Relaxed structures: amorphous Si69N31 at 2.540 g/cm³

A learned potential made each cell by melting and quenching, and DFT then relaxed it at 0 K.

A cell of the glass, at a fixed density (N30Si67), relaxed in r2SCAN+rVV10:
97
Lattice="11.4596 0 0 0 11.4596 0 0 0 11.4596" pbc="T T T"
N 6.772 7.81 0.141
N 4.042 7.938 0.159
Si 5.721 4.795 0.386
Si 0.813 7.736 0.545
Si 2.108 10.953 0.464
Si 11.403 5.587 0.552
Si 9.881 1.219 0.83
Si 4.58 1.348 0.806
Si 2.484 2.571 0.871
Si 9.195 5.992 1.184
Si 5.333 7.521 1.192
Si 9.644 10.226 1.197
Si 2.147 4.909 1.38
Si 8.257 8.206 1.372
N 5.333 5.876 1.73
Si 6.027 2.871 1.819
Si 0.478 1.909 1.963
Si 8.245 2.292 2.196
Si 3.56 11.247 2.302
Si 1.785 7.927 2.701
N 5.361 8.371 2.68
Si 9.008 4.366 2.844
Si 3.83 9.082 3.194
N 5.474 3.559 3.401
Si 5.406 5.384 3.407
Si 6.907 8.008 3.421
Si 10.539 10.096 3.386
Si 11.056 3.527 3.472
Si 2.416 5.831 3.501
Si 8.26 10.595 3.587
Si 0.491 0.436 3.781
N 6.78 6.347 4.077
N 3.962 5.689 4.341
Si 0.145 8.265 4.286
Si 8.285 1.334 4.359
N 7.507 9.254 4.479
Si 3.432 0.596 4.584
Si 8.1 5.367 4.735
Si 4.676 2.697 4.803
Si 0.662 5.003 4.818
Si 10.473 1.777 4.943
N 1.75 0.404 5.078
Si 10.299 6.486 5.302
Si 4.081 9.257 5.562
N 4.411 11.016 5.66
Si 3.929 4.678 5.819
N 7.303 4.355 5.958
Si 7.45 2.599 6.13
N 5.486 8.441 6.066
Si 7.044 9.212 6.117
N 5.712 1.947 6.284
Si 1.156 8.713 6.382
Si 0.916 0.292 6.626
N 11.022 1.426 6.607
Si 1.776 4.128 6.678
N 2.898 8.697 6.71
Si 5.523 0.172 6.829
N 0.342 10.16 6.94
Si 6.004 5.064 6.984
N 6.938 10.699 7.049
N 7.692 7.947 7.094
Si 6.059 7.373 7.349
Si 11.136 7.207 7.392
N 8.349 2.157 7.554
Si 9.867 1.336 7.889
Si 4.758 2.281 7.905
N 1.863 0.626 8.039
Si 2.445 2.282 8.048
N 9.483 11.113 8.174
Si 10.746 9.943 8.307
N 4.916 0.603 8.421
Si 0.785 5.436 8.354
Si 3.53 8.334 8.356
N 10.162 8.317 8.355
Si 8.503 7.926 8.628
Si 7.852 10.828 8.598
N 5.282 8.094 8.757
Si 5.99 3.851 8.976
Si 2.81 6.264 9.112
Si 7.771 2.295 9.239
N 8.019 6.536 9.409
N 7.775 9.327 9.437
N 2.98 9.583 9.383
Si 1.88 10.956 9.418
N 7.233 0.639 9.659
N 0.278 10.309 9.664
Si 5.551 0.313 10.063
Si 9.977 2.334 10.112
Si 0.018 4.186 10.129
Si 4.109 4.623 10.144
Si 6.277 8.794 10.074
Si 2.185 3.216 10.167
N 5.356 10.144 10.653
Si 7.543 6.156 10.948
Si 3.722 9.558 10.979
Si 0.092 9.824 11.338
Si 2.734 6.764 11.361

A cell of the glass, at a fixed density (N32Si71), relaxed in r2SCAN+rVV10:
103
Lattice="11.6879 0 0 0 11.6879 0 0 0 11.6879" pbc="T T T"
N 3.6 7.067 0.044
N 9.873 3.478 0.252
N 7.102 3.792 0.312
Si 1.438 2.957 0.442
N 8.774 6.242 0.415
Si 1.245 10.508 0.497
N 6.727 8.249 0.637
N 4.406 9.772 0.622
Si 3.553 11.338 0.68
Si 10.217 0.097 0.787
Si 11.506 8.43 0.765
Si 8.595 4.487 0.884
Si 5.625 3.614 1.235
N 6.933 11.025 1.228
Si 5.928 9.597 1.428
Si 11.02 2.948 1.471
Si 8.129 7.576 1.484
Si 9.707 9.556 1.708
Si 3.169 6.799 1.75
N 10.414 1.39 2.025
Si 0.719 6.833 2.235
Si 2.775 2.957 2.448
Si 4.248 4.887 2.551
Si 7.284 0.232 2.72
Si 3.79 0.841 2.703
Si 5.802 1.963 2.987
Si 11.286 4.784 2.957
N 5.639 9.238 3.093
Si 0.967 11.059 3.11
Si 8.934 4.652 3.261
Si 9.438 0.953 3.437
Si 4.31 8.086 3.501
Si 7.658 6.538 3.704
Si 10.443 10.536 3.707
Si 6.327 10.408 4.24
Si 5.348 6.026 4.335
N 0.533 4.413 4.397
Si 1.691 3.107 4.538
Si 0.546 7.689 4.485
Si 2.961 11.457 4.639
Si 2.471 9.081 4.656
Si 0.932 0.917 4.92
Si 8.759 2.845 4.867
Si 6.324 2.541 5.268
Si 10.45 8.987 5.331
Si 0.536 5.617 5.637
Si 8.524 7.763 5.578
Si 5.034 10.478 6.096
Si 5.159 4.441 6.188
Si 2.836 4.055 6.437
N 10.887 5.181 6.644
Si 6.783 8.957 6.631
N 1.915 5.546 6.702
Si 8.159 11.262 6.686
Si 6.011 0.794 6.932
Si 10.072 3.629 6.854
Si 3.126 9.231 6.879
Si 0.464 0.192 7.108
N 8.975 7.028 7.171
Si 10.414 10.417 7.201
N 6.217 7.571 7.583
N 7.808 9.854 7.709
Si 10.47 6.348 7.813
N 3.234 7.761 7.913
Si 11.589 2.181 8.115
Si 1.888 6.576 8.109
Si 2.278 2.663 8.239
Si 7.639 6.843 8.229
N 0.231 7.297 8.178
Si 2.311 10.97 8.22
Si 3.945 0.962 8.422
Si 5.687 4.72 8.54
N 7.334 5.212 8.574
Si 4.828 7.549 8.588
Si 8.786 4.314 8.733
N 10.31 9.59 8.804
Si 8.627 9.504 9.154
N 9.85 5.64 9.332
N 4.813 5.995 9.304
Si 11.608 8.531 9.425
N 2.127 5.722 9.63
N 8.39 2.944 9.699
N 5.534 3.458 9.682
N 8.105 7.793 9.723
N 11.086 2.003 9.81
N 5.206 8.588 9.941
Si 2.001 4.035 10.136
Si 1.897 9.623 10.084
N 7.673 10.165 10.446
Si 6.883 2.819 10.528
Si 3.627 5.824 10.531
Si 0.781 1.169 10.599
Si 9.496 6.776 10.618
Si 4.585 1.002 10.686
Si 9.627 2.273 10.677
Si 6.793 8.659 10.657
N 6.375 1.166 10.822
Si 4.227 3.351 10.93
N 10.855 7.827 10.862
Si 3.859 8.69 11.067
N 9.026 0.778 11.389
Si 7.496 11.642 11.357
N 0.038 11.661 11.647

A cell of the glass, at a fixed density (N30Si67), relaxed in r2SCAN+rVV10:
97
Lattice="11.4596 0 0 0 11.4596 0 0 0 11.4596" pbc="T T T"
Si 8.132 10.585 0.02
Si 5.942 5.08 0.199
Si 9.196 6.459 0.423
Si 9.771 0.924 0.471
Si 2.165 2.256 0.833
Si 10.818 4.731 0.922
Si 5.198 3.148 1.034
Si 9.023 3.108 1.027
Si 2.5 6.258 1.101
Si 4.325 7.881 1.166
Si 1.705 0.052 1.29
Si 5.873 0.177 1.518
N 7.213 10.476 1.532
N 6.067 1.899 1.886
Si 3.182 4.07 1.859
Si 0.074 8.518 1.914
Si 3.504 10.042 2.057
Si 5.959 6.364 2.208
Si 0.509 6.214 2.416
Si 11.103 0.621 2.464
Si 8.24 6.997 2.606
N 8.457 2.894 2.683
N 4.808 11 2.719
Si 7.966 9.493 2.923
Si 10.228 9.969 3.199
Si 6.959 2.313 3.259
Si 1.9 8.962 3.292
N 11.113 2.145 3.485
Si 9.632 3.047 3.941
N 7.02 0.759 4.073
Si 3.129 4.645 4.07
Si 5.48 4.965 4.222
Si 9.484 5.498 4.331
Si 2.891 7.032 4.277
Si 5.439 11.43 4.265
N 6.271 3.412 4.445
Si 0.807 2.336 4.775
Si 0.108 6.543 4.777
N 1.611 0.836 4.882
N 4.584 1.28 5.002
N 2.02 3.65 4.978
Si 10.197 8.512 5.047
Si 1.398 10.517 4.96
N 5.665 10.067 5.317
N 9.028 2.217 5.38
N 4.136 7.561 5.372
Si 7.376 9.555 5.359
N 3.089 10.407 5.399
Si 3.156 0.646 5.643
Si 7.771 1.042 5.639
Si 5.715 2.371 5.798
Si 4.231 9.259 5.884
Si 5.481 6.502 6.049
N 8.269 10.904 6.147
N 11.438 3.063 6.182
N 0.777 5.872 6.351
Si 1.271 4.199 6.458
Si 0.045 9.671 6.616
Si 9.039 5.91 6.709
Si 9.838 2.821 6.801
N 4.906 3.28 7.052
Si 7.061 7.971 7.09
N 3.168 1.064 7.262
Si 9.471 10.543 7.401
N 9.099 4.289 7.462
N 3.917 9.091 7.57
Si 0.379 6.883 7.743
N 10.091 7.002 7.693
N 0.984 8.553 7.694
Si 5.55 4.789 7.77
Si 3.537 2.617 7.892
N 2.264 3.836 7.853
Si 9.061 8.317 8.328
Si 9.577 1.177 8.463
Si 2.456 9.089 8.504
Si 5.395 9.129 8.506
Si 7.741 4.145 8.593
Si 3.706 0.211 8.673
N 5.308 10.865 8.853
N 1.073 6.105 9.135
N 2.383 10.688 9.224
Si 7.56 1.928 9.293
N 3.91 1.805 9.403
Si 2.052 4.677 9.375
Si 4.442 5.35 9.828
N 2.803 8.079 9.838
Si 6.306 0.09 10.111
Si 11.184 1.357 10.127
Si 4.469 7.698 10.223
Si 1.498 7.165 10.491
Si 1.154 10.98 10.462
Si 9.228 8.529 10.676
Si 0.71 3.394 10.868
Si 8.043 4.677 10.88
Si 0.046 8.91 11.046
Si 4.123 1.77 11.089
N 5.147 0.325 11.406

A cell of the glass, at a fixed density (N32Si71), relaxed in r2SCAN+rVV10:
103
Lattice="11.6879 0 0 0 11.6879 0 0 0 11.6879" pbc="T T T"
N 7.616 9.149 0.127
Si 1.942 6.647 0.346
N 1.082 9.774 0.362
Si 5.187 0.075 0.54
Si 0.571 2.954 0.529
Si 8.863 7.904 0.478
N 5.7 5.441 0.562
Si 1.006 11.483 0.596
Si 8.693 3.038 0.71
N 2.964 5.357 0.869
Si 4.868 2.297 1.062
Si 11.638 8.7 1.103
Si 6.778 10.099 1.384
N 1.074 7.415 1.642
Si 2.574 2.561 1.992
Si 8.553 11.395 2.012
Si 10.579 3.6 2.078
Si 6.916 3.027 2.166
Si 6.112 5.249 2.237
Si 3.032 4.792 2.536
Si 10.314 9.834 2.735
Si 0.147 0.086 2.846
Si 8.987 7.671 2.855
N 4.663 4.821 3.119
Si 10.497 5.789 3.092
Si 0.901 6.876 3.273
Si 5.73 9.246 3.294
Si 2.196 0.978 3.703
Si 7.968 1.345 3.653
Si 10.363 1.876 3.65
N 2.205 5.784 3.692
Si 6.741 7.063 3.659
Si 4.154 11.235 4
N 0.905 8.17 4.445
Si 5.118 3.865 4.482
Si 5.437 1.484 4.649
Si 10.063 4.972 5.176
Si 2.553 5.491 5.421
Si 7.704 4.206 5.487
Si 11.257 8.797 5.483
Si 6.553 9.533 5.492
N 3.784 4.163 5.62
Si 1.442 2.087 5.709
Si 2.058 8.516 5.736
Si 10.995 1.261 5.802
Si 7.606 11.611 5.879
Si 3.752 10.161 6.042
Si 9.911 10.873 6.008
Si 0.595 4.349 6.135
Si 6.731 6.225 6.117
N 2.966 7.063 6.144
Si 9.951 7.045 6.205
N 5.059 8.989 6.261
N 5.273 1.877 6.36
Si 7.958 8.101 6.594
N 0.775 9.124 6.723
Si 3.96 2.927 6.86
N 2.574 1.894 7.05
Si 4.373 7.585 7.073
N 5.334 6.157 7.257
Si 6.548 1.508 7.5
Si 8.174 3.104 7.508
N 3.665 10.958 7.616
Si 10.341 2.391 7.7
Si 2.564 0.546 8.17
Si 0.395 9.831 8.236
Si 11.432 4.377 8.304
Si 9.846 10.452 8.323
N 4.516 3.549 8.365
N 0.99 11.522 8.382
Si 9.987 6.5 8.48
N 4.034 8.287 8.637
Si 5.188 5.124 8.678
Si 8.542 8.565 8.759
Si 4.269 9.993 8.942
Si 11.17 0.602 8.97
Si 8.302 4.819 9.021
N 5.933 1.367 9.148
N 6.685 5.215 9.543
N 0.774 8.728 9.538
Si 4.542 2.355 9.645
N 5.903 10.3 9.627
N 3.197 1.244 9.668
N 4.096 5.679 9.938
Si 4.162 7.391 10.123
Si 11.384 7.464 10.15
N 3.101 10.309 10.183
Si 6.442 0.185 10.289
Si 6.832 8.956 10.256
N 5.806 7.635 10.597
Si 0.024 4.664 10.665
Si 1.979 9.166 10.712
N 0.753 6.222 10.846
Si 3.116 0.117 11.047
Si 6.649 6.175 11.01
Si 9.276 4.896 11.085
Si 11.135 1.076 11.198
N 4.578 3.156 11.183
N 2.91 7.815 11.213
Si 4.252 4.846 11.467
N 8.295 6.379 11.512
Si 8.795 0.826 11.581
N 10.504 8.103 11.572

A cell of the glass, at a fixed density (N30Si67), relaxed in r2SCAN+rVV10:
97
Lattice="11.4596 0 0 0 11.4596 0 0 0 11.4596" pbc="T T T"
Si 4.129 8.207 0.178
N 3.354 9.814 0.337
N 0.885 2.775 0.677
Si 6.475 5.151 0.723
Si 11.064 1.583 0.883
Si 3.008 5.32 0.868
Si 11.408 8.691 1.042
Si 0.203 4.315 1.139
Si 7.66 9.018 1.275
Si 8.018 11.387 1.44
Si 0.537 11.034 1.682
Si 6.02 1.084 1.773
N 1.48 5.279 1.766
N 4.688 7.89 1.796
Si 9.647 3.501 1.962
Si 6.296 7.219 2.044
Si 2.754 10.246 1.998
Si 9.494 8.017 2.244
Si 6.405 3.364 2.33
Si 4.176 3.94 2.945
Si 1.45 8.321 2.874
Si 2.767 2.015 3.115
Si 9.122 5.805 3.15
Si 3.796 7.659 3.241
Si 1.357 6.008 3.37
Si 8.897 0.507 3.637
Si 8.24 2.802 3.692
Si 11.208 0.092 3.847
Si 5.627 0.352 4.035
Si 7.257 6.864 4.226
Si 3.466 5.643 4.327
Si 3.955 10.247 4.253
Si 8.635 8.715 4.401
Si 0.881 2.112 4.611
N 4.467 8.557 4.588
Si 10.878 5.947 4.743
Si 0.581 9.498 4.774
Si 4.242 2.051 4.908
Si 7.472 10.711 5.051
Si 11.046 3.847 5.84
N 6.405 6.634 5.762
Si 10.448 8.167 5.84
Si 8.789 3.352 5.905
N 3.722 6.165 5.99
Si 4.859 7.53 5.954
Si 2.412 10.321 6.017
Si 1.509 0.927 6.516
N 8.395 4.737 7.015
Si 6.853 5.55 7.09
Si 3.285 2.311 7.159
Si 8.693 1.442 7.268
N 5.521 4.417 7.336
Si 3.904 5.155 7.393
Si 7.101 11.176 7.437
Si 10.822 0.343 7.464
N 4.793 8.344 7.515
N 2.678 3.939 7.582
N 11.167 4.152 7.618
Si 10.432 9.469 7.944
Si 3.404 9.333 8.004
N 4.61 1.929 8.214
Si 9.635 4.722 8.314
Si 1.184 4.053 8.559
N 6.823 6.509 8.551
Si 5.707 3.257 8.67
N 3.952 6.157 8.807
Si 5.156 0.397 8.872
Si 5.287 7.288 8.87
N 2.264 8.403 9.043
Si 8.387 10.119 9.104
N 3.883 10.659 9.057
N 9.702 6.291 9.16
Si 8.016 2.403 9.269
N 1.166 5.699 9.385
Si 0.249 0.941 9.519
N 1.232 2.503 9.488
Si 0.75 9.202 9.536
N 9.144 3.688 9.635
Si 2.554 6.733 9.635
Si 8.049 6.618 9.824
N 1.217 10.872 9.968
Si 11.175 6.387 10.188
N 5.417 8.141 10.388
Si 7.194 8.634 10.536
Si 2.884 10.962 10.497
Si 8.826 0.541 10.624
N 10.485 1.092 10.748
Si 4.926 3.792 10.821
N 0.106 8.063 10.801
Si 2.162 2.586 10.986
N 3.165 1.135 11.053
N 7.854 5.471 11.148
Si 4.932 1.397 11.159
N 3.174 3.994 11.161
Si 9.222 4.418 11.239
N 3.077 6.831 11.321
N 10.779 5.233 11.39

A cell of the glass, at a fixed density (N32Si71), relaxed in r2SCAN+rVV10:
103
Lattice="11.6879 0 0 0 11.6879 0 0 0 11.6879" pbc="T T T"
Si 6.944 3.247 0.025
Si 2.087 0.864 0.358
Si 4.112 10.268 0.394
N 11.042 6.642 0.505
Si 7.857 8.121 0.499
N 5.832 10.268 0.524
N 5.799 2.017 0.564
Si 9.34 6.223 0.731
N 1.297 8.571 0.99
Si 5.847 6.852 1.074
N 1.087 11.428 1.215
N 2.213 2.254 1.413
Si 0.758 3.336 1.447
Si 11.214 0.427 1.645
Si 8.464 4.124 1.668
Si 0.248 7.423 1.789
Si 1.743 9.976 1.905
N 11.237 2.156 1.987
N 8.055 9.093 1.993
N 3.445 9.985 1.953
Si 6.826 10.291 1.961
N 7.388 0.254 2.183
Si 6.03 1.423 2.188
Si 9.104 7.863 2.644
N 10.779 8.367 2.727
N 4.523 0.677 2.768
Si 6.796 5.359 2.786
Si 3.146 1.768 2.861
Si 9.771 2.555 2.938
N 10.388 11.227 2.909
Si 0.899 5.333 3.011
Si 8.812 0.319 3.228
Si 4.344 10.683 3.279
N 3.841 3.269 3.428
N 5.881 9.989 3.357
Si 5.621 3.379 3.549
N 1.178 9.992 3.504
Si 11.167 9.802 3.646
N 2.084 0.968 4.043
Si 2.63 4.241 4.273
Si 8.464 6.273 4.296
N 8.242 11.09 4.589
Si 10.799 5.575 4.728
Si 1.986 11.001 4.672
Si 6.83 10.052 4.794
N 3.57 10.358 4.811
Si 10.204 3.369 5.103
Si 1.876 2.165 5.331
Si 7.979 8.176 5.657
Si 6.307 2.883 5.754
Si 8.218 4.197 5.865
Si 11.337 9.973 5.995
Si 9.101 10.485 5.988
Si 3.446 5.348 6.134
N 5.863 10.666 6.093
Si 4.405 9.697 6.248
N 1.238 10.788 6.219
Si 5.65 0.694 6.536
Si 11.583 2.229 6.575
Si 3.547 1.63 6.886
Si 4.559 7.272 6.931
Si 11.229 6.346 7.069
Si 6.836 6.782 7.237
Si 4.654 3.699 7.293
Si 1.617 5.488 7.536
Si 11.057 8.555 7.784
N 3.658 9.956 7.798
Si 2.134 10.808 7.803
Si 8.567 11.402 7.978
N 2.659 0.747 8.142
Si 8.075 4.807 8.105
Si 10.553 0.885 8.173
Si 0.983 3.425 8.278
Si 6.644 0.943 8.613
N 3.905 7.38 8.646
Si 9.075 9.278 8.75
Si 10.245 5.464 9.088
Si 7.14 8.106 9.054
Si 4.204 8.987 9.232
Si 2.877 6.105 9.338
Si 0.794 9.615 9.335
Si 2.365 1.907 9.372
Si 7.524 2.936 9.449
N 5.898 9.228 9.55
Si 4.357 4.17 9.625
Si 0.042 0.023 9.987
N 5.847 0.296 10.027
Si 9.557 2.005 9.982
Si 11.228 3.543 10.095
N 3.845 2.512 10.16
Si 7.964 6.275 10.395
N 1.31 1.152 10.541
Si 6.517 10.49 10.609
N 1.818 6.665 10.682
N 3.463 9.176 10.841
Si 8.777 9.915 10.9
Si 4.803 1.303 11.019
Si 0.314 5.805 11.034
Si 1.883 8.399 11.038
Si 5.956 5.205 11.083
Si 9.91 0.192 11.429
N 0.421 4.118 11.538
N 3.641 0.21 11.672
